Relaxed surfaces of MgBi2O6 (P42/mnm)

Miller indices refer to the conventional cell with roughly a = 4.8 Å, c = 9.7 Å. A slab's termination, or an adsorbate's site, needn't be the most stable one. Unless it was free, the lattice is the bulk crystal's, which may come from another functional.

A (201) slab with H added as an adsorbate (Bi32HMg16O96, net moment 1.4 μB), relaxed in r2SCAN with the first 44 atoms held:
145
Lattice="9.686 0 0 0 20.1154 0 0 0 23.7174" pbc="T T F"
O 0.653 0.726 5.885
O 5.495 0.726 5.885
O 1.728 14.726 5.86
O 6.569 14.727 5.858
O 2.388 13.525 6.033
O 7.226 13.524 6.031
Bi 2.437 7.14 6.096
Bi 7.279 7.139 6.095
O 3.692 5.63 6.457
O 8.534 5.629 6.457
O 3.788 17.438 6.644
O 8.632 17.439 6.643
Mg 4.763 19.114 6.712
Mg 9.606 19.114 6.712
O 1.01 3.83 6.752
O 5.853 3.83 6.751
Bi 2.413 10.547 6.871
Bi 7.256 10.545 6.873
O 3.461 8.734 7.132
O 8.304 8.732 7.132
O 1.368 15.221 7.086
O 6.211 15.223 7.085
Bi 0.161 2.002 7.322
Bi 5.003 2.002 7.322
O 1.089 6.95 7.647
O 5.932 6.95 7.647
O 3.715 0.358 7.74
O 8.558 0.358 7.739
O 1.401 18.69 7.942
O 6.245 18.69 7.941
O 3.521 11.837 8.036
O 8.365 11.838 8.035
Mg 2.586 13.619 8.011
Mg 7.429 13.62 8.009
Bi 0.048 5.113 8.089
Bi 4.891 5.113 8.089
Bi 2.597 16.901 8.164
Bi 7.441 16.901 8.163
O 1.016 10.105 8.355
O 5.86 10.105 8.357
O 3.829 3.334 8.505
O 8.672 3.334 8.505
O 1.422 1.664 8.894
O 6.265 1.664 8.894
Mg 0.048 8.298 8.833
Mg 4.876 8.301 8.817
O 3.576 15.071 8.787
O 8.398 15.072 8.791
O 1.016 13.169 9.08
O 5.868 13.184 9.082
O 3.914 6.543 9.311
O 8.764 6.538 9.319
Bi 2.435 19.962 9.265
Bi 7.276 19.955 9.286
O 6.354 4.748 9.577
O 1.52 4.757 9.573
O 3.473 18.18 9.638
O 8.337 18.176 9.629
Bi 0.004 11.448 9.682
Bi 4.855 11.462 9.67
O 1.109 16.399 9.739
O 5.956 16.444 9.753
O 3.861 9.663 10.044
O 8.681 9.653 10.028
Mg 2.495 2.991 10.108
Mg 7.329 2.968 10.102
Bi 0.064 14.687 10.331
Bi 4.951 14.718 10.332
O 6.249 7.947 10.388
O 1.437 7.957 10.416
O 3.415 1.212 10.524
O 8.296 1.21 10.52
O 1.032 19.554 10.73
O 5.83 19.553 10.733
Bi 2.512 6.114 10.841
Bi 7.334 6.126 10.823
O 3.833 12.886 10.786
O 8.633 12.872 10.769
Mg 0.111 17.772 11.096
Mg 4.858 17.806 11.143
O 1.435 11.118 11.188
O 6.282 11.134 11.164
O 3.543 4.388 11.437
O 8.33 4.367 11.436
O 5.918 2.556 11.549
O 1.083 2.616 11.572
Bi 2.466 9.347 11.607
Bi 7.261 9.344 11.579
O 3.929 16.034 11.577
O 8.779 16.053 11.596
O 1.466 14.189 11.821
O 6.338 14.296 11.858
Bi 0.06 0.813 11.959
Bi 4.815 0.783 11.983
O 8.288 7.603 12.113
O 3.442 7.585 12.169
O 1.089 5.744 12.346
O 5.96 5.757 12.378
Mg 2.487 12.493 12.389
Mg 7.251 12.524 12.426
O 8.751 19.125 12.358
O 3.824 19.127 12.505
O 1.502 17.396 12.642
O 6.258 17.467 12.728
O 3.471 10.73 12.831
O 8.362 10.715 12.757
Bi 0.12 3.917 12.925
Bi 5.069 3.884 12.927
Bi 2.419 15.625 13.008
Bi 7.347 15.682 13.107
O 8.686 2.115 13.245
O 3.822 2.193 13.223
Mg 0.161 7.194 13.211
O 1.098 8.957 13.243
O 5.949 8.97 13.228
Mg 5.018 7.209 13.264
O 8.467 13.886 13.411
O 6.127 0.334 13.515
O 1.355 0.42 13.532
O 3.515 13.833 13.517
Bi 7.447 18.798 13.899
O 6.083 12.053 14.039
O 8.632 5.581 14.112
O 1.02 12.079 14.102
Bi 2.498 18.832 14.124
O 3.91 5.505 14.188
Bi 9.643 10.306 14.331
Mg 2.296 1.935 14.422
Bi 4.941 10.478 14.361
O 8.354 17.005 14.414
Mg 7.209 1.711 14.46
O 6.21 3.39 14.494
O 1.252 3.558 14.516
O 3.699 16.387 14.505
O 1.271 15.129 14.727
O 6.359 15.076 14.815
Bi 9.624 13.687 15.092
Bi 4.441 14.57 15.247
O 5.053 7.012 15.33
O 0.043 7.107 15.275
O 7.917 20.103 15.332
O 4.446 5.836 15.419
O 9.08 5.945 15.364
O 3.109 0.541 15.522
H 4.008 0.607 15.851

A (201) slab with H added as an adsorbate (Bi32HMg16O96, net moment 1 μB), relaxed in r2SCAN with the first 44 atoms held:
145
Lattice="9.686 0 0 0 20.1154 0 0 0 23.7174" pbc="T T F"
O 0.653 0.726 5.885
O 5.495 0.726 5.885
O 1.728 14.726 5.86
O 6.569 14.727 5.858
O 2.388 13.525 6.033
O 7.226 13.524 6.031
Bi 2.437 7.14 6.096
Bi 7.279 7.139 6.095
O 3.692 5.63 6.457
O 8.534 5.629 6.457
O 3.788 17.438 6.644
O 8.632 17.439 6.643
Mg 4.763 19.114 6.712
Mg 9.606 19.114 6.712
O 1.01 3.83 6.752
O 5.853 3.83 6.751
Bi 2.413 10.547 6.871
Bi 7.256 10.545 6.873
O 3.461 8.734 7.132
O 8.304 8.732 7.132
O 1.368 15.221 7.086
O 6.211 15.223 7.085
Bi 0.161 2.002 7.322
Bi 5.003 2.002 7.322
O 1.089 6.95 7.647
O 5.932 6.95 7.647
O 3.715 0.358 7.74
O 8.558 0.358 7.739
O 1.401 18.69 7.942
O 6.245 18.69 7.941
O 3.521 11.837 8.036
O 8.365 11.838 8.035
Mg 2.586 13.619 8.011
Mg 7.429 13.62 8.009
Bi 0.048 5.113 8.089
Bi 4.891 5.113 8.089
Bi 2.597 16.901 8.164
Bi 7.441 16.901 8.163
O 1.016 10.105 8.355
O 5.86 10.105 8.357
O 3.829 3.334 8.505
O 8.672 3.334 8.505
O 1.422 1.664 8.894
O 6.265 1.664 8.894
Mg 0.046 8.286 8.826
Mg 4.874 8.272 8.831
O 3.561 15.063 8.819
O 8.4 15.063 8.823
O 1.032 13.173 9.096
O 5.886 13.168 9.104
O 3.883 6.526 9.325
O 8.731 6.551 9.283
Bi 2.437 19.962 9.272
Bi 7.291 19.962 9.276
O 6.33 4.756 9.548
O 1.497 4.754 9.584
O 3.484 18.171 9.62
O 8.329 18.167 9.627
Bi 4.867 11.449 9.671
Bi 0.02 11.453 9.67
O 1.113 16.419 9.766
O 5.959 16.416 9.767
O 3.864 9.656 10.023
O 8.707 9.656 10.036
Mg 7.321 2.983 10.093
Mg 2.441 2.99 10.173
Bi 4.946 14.697 10.35
O 1.443 7.94 10.369
O 6.272 7.918 10.39
Bi 0.097 14.7 10.351
O 3.401 1.222 10.537
O 8.279 1.21 10.533
O 5.846 19.546 10.689
O 1.009 19.552 10.712
Bi 7.355 6.069 10.82
O 8.687 12.85 10.82
O 3.847 12.854 10.812
Bi 2.489 6.077 10.888
Mg 0.066 17.784 11.091
Mg 4.915 17.781 11.074
O 1.462 11.117 11.165
O 6.288 11.091 11.188
O 8.327 4.341 11.29
O 3.522 4.358 11.433
Bi 2.452 9.32 11.544
O 5.912 2.586 11.562
Bi 7.301 9.3 11.567
O 3.951 16.024 11.629
O 8.795 16.021 11.645
O 1.023 2.634 11.697
Bi 4.869 0.798 11.936
O 1.504 14.238 11.878
O 6.338 14.232 11.892
Bi 0.038 0.796 11.981
O 3.481 7.608 12.114
O 8.322 7.571 12.113
O 3.865 19.09 12.305
O 6.015 5.724 12.392
O 1.149 5.794 12.421
Mg 2.474 12.493 12.381
Mg 7.312 12.484 12.383
O 8.722 19.085 12.352
O 1.438 17.421 12.696
O 6.269 17.418 12.697
O 3.477 10.684 12.825
O 8.29 10.676 12.854
Bi 5.069 3.861 13.025
Bi 9.677 3.884 13.106
Bi 2.496 15.642 13.101
Bi 7.332 15.641 13.118
Mg 5.016 7.143 13.222
O 5.961 8.924 13.208
O 1.115 9 13.172
O 3.887 2.062 13.304
Mg 0.187 7.22 13.282
O 8.722 1.93 13.393
O 1.367 0.267 13.491
O 6.145 0.265 13.461
O 3.552 13.823 13.539
O 8.384 13.814 13.552
Bi 2.628 18.723 13.888
Bi 7.43 18.738 13.901
O 5.901 12.044 14.087
O 1.109 12.108 14.051
O 3.787 5.474 14.203
Bi 4.841 10.245 14.332
Bi 0.019 10.305 14.349
O 3.487 16.901 14.435
Mg 7.168 1.588 14.533
O 6.321 3.341 14.516
O 8.296 16.915 14.457
Mg 2.466 1.541 14.55
O 8.5 6.08 14.616
O 1.301 15.168 14.745
O 1.565 3.242 14.76
O 6.145 15.126 14.761
H 2.131 4.014 14.882
Bi 4.866 13.639 15.117
Bi 0.053 13.655 15.106
O 4.847 7.181 15.209
O 0.044 7.789 15.262
O 4.207 5.987 15.417
O 3.165 19.95 15.353
O 7.83 19.97 15.402
O 8.779 6.851 15.641
